Relaxed structures from a DFT study of one Ni atom on free-standing graphene with a six-atom hole (one ring) whose 6 rim atoms are replaced by N

They can include metastable forms and reference structures, such as a clean host or a free molecule. Learned potentials proposed many of the starting structures, and made any amorphous part.

A slab (C60N6Ni), relaxed in r2SCAN+rVV10:
67
Lattice="14.7285 0 0 -7.3642 12.7552 0 0 0 14" pbc="T T F"
C 3.611 0.72 0.019
C 6.134 0.692 0.019
C 8.621 0.692 0.02
C 11.138 0.719 0.02
Ni -0.52 0.914 0.02
N 2.445 1.393 0.019
C 4.886 1.392 0.019
C 7.375 1.397 0.02
C 9.868 1.395 0.02
N 12.316 1.416 0.02
C 2.446 2.745 0.019
N -0.022 2.796 0.02
C 4.899 2.809 0.019
C 7.37 2.818 0.02
C 9.838 2.816 0.02
C 12.282 2.794 0.02
C -1.198 3.515 0.02
C 1.174 3.47 0.02
C 3.664 3.508 0.019
C 6.137 3.524 0.019
C 8.603 3.525 0.02
C 11.065 3.524 0.02
C -1.221 4.932 0.021
C 1.221 4.905 0.02
C 3.679 4.934 0.019
C 6.141 4.945 0.019
C 8.597 4.949 0.02
C 11.055 4.95 0.02
C 0.005 5.643 0.021
C 2.453 5.635 0.02
C -2.452 5.655 0.021
C 4.91 5.655 0.019
C 7.369 5.657 0.019
C 9.823 5.663 0.02
C -2.454 7.077 0.02
C 0.008 7.065 0.02
C 2.465 7.065 0.019
C 4.92 7.078 0.018
C 7.37 7.087 0.018
C 9.82 7.085 0.019
C -3.684 7.792 0.02
C -1.221 7.783 0.02
C 1.237 7.78 0.02
C 3.695 7.787 0.019
C 6.149 7.804 0.018
C 8.59 7.807 0.018
C -3.693 9.218 0.019
C -1.221 9.2 0.02
C 1.242 9.199 0.02
C 3.713 9.217 0.019
C 6.209 9.238 0.018
C 8.539 9.24 0.018
C -2.46 9.914 0.019
C 0.01 9.908 0.02
C 2.48 9.916 0.019
N 7.372 9.905 0.017
C -4.909 9.979 0.018
C 4.932 9.984 0.018
N -4.902 11.321 0.018
C -2.469 11.33 0.019
C 0.011 11.329 0.02
C 2.493 11.334 0.019
N 4.932 11.331 0.018
C -3.743 11.996 0.019
C -1.228 12.032 0.019
C 1.25 12.034 0.019
C 3.764 12.007 0.019

A slab (C60N6Ni, net moment 1.2 μB), relaxed in r2SCAN+rVV10:
67
Lattice="14.7285 0 0 -7.3642 12.7552 0 0 0 14" pbc="T T F"
C 3.597 0.734 0.001
C 6.115 0.707 0.002
C 8.601 0.706 0.001
C 11.123 0.732 0.001
Ni 0.532 0.924 0.001
N 2.42 1.436 0.001
C 4.866 1.412 0.002
C 7.358 1.412 0.002
C 9.847 1.406 0.001
N 12.288 1.408 0.001
N 0.031 2.814 0.001
C 2.455 2.808 0.002
C 4.898 2.831 0.002
C 7.365 2.832 0.002
C 9.837 2.823 0.001
C 12.291 2.757 0.001
C -1.165 3.483 0.001
C 1.202 3.532 0.002
C 3.669 3.54 0.002
C 6.131 3.54 0.002
C 8.597 3.538 0.002
C 11.07 3.523 0.001
C -1.212 4.921 0.002
C 1.229 4.948 0.002
C 11.057 4.946 0.002
C 3.68 4.964 0.002
C 6.139 4.962 0.002
C 8.595 4.958 0.002
C -2.447 5.651 0.002
C 0 5.659 0.002
C 2.457 5.67 0.002
C 4.909 5.678 0.002
C 7.364 5.672 0.002
C 9.824 5.669 0.002
C -2.458 7.08 0.002
C -0.002 7.081 0.002
C 2.461 7.092 0.002
C 4.914 7.098 0.002
C 7.364 7.1 0.001
C 9.815 7.093 0.001
C -3.691 7.804 0.001
C -1.233 7.796 0.002
C 1.226 7.799 0.002
C 3.688 7.807 0.002
C 6.143 7.82 0.001
C 8.584 7.818 0.001
C -3.708 9.232 0.001
C -1.236 9.215 0.002
C 1.228 9.215 0.002
C 3.699 9.231 0.001
C 6.195 9.252 0.001
C 8.524 9.253 0.001
C -2.477 9.932 0.001
C -0.006 9.924 0.002
C 2.465 9.929 0.001
N 7.358 9.919 0.001
C -4.93 10 0.001
C 4.912 9.992 0.001
N -4.927 11.347 0.001
C -2.487 11.35 0.001
C -0.005 11.344 0.002
C 2.477 11.344 0.001
N 4.909 11.333 0.001
C -3.76 12.024 0.001
C -1.247 12.05 0.002
C 1.232 12.048 0.001
C 3.749 12.01 0.001
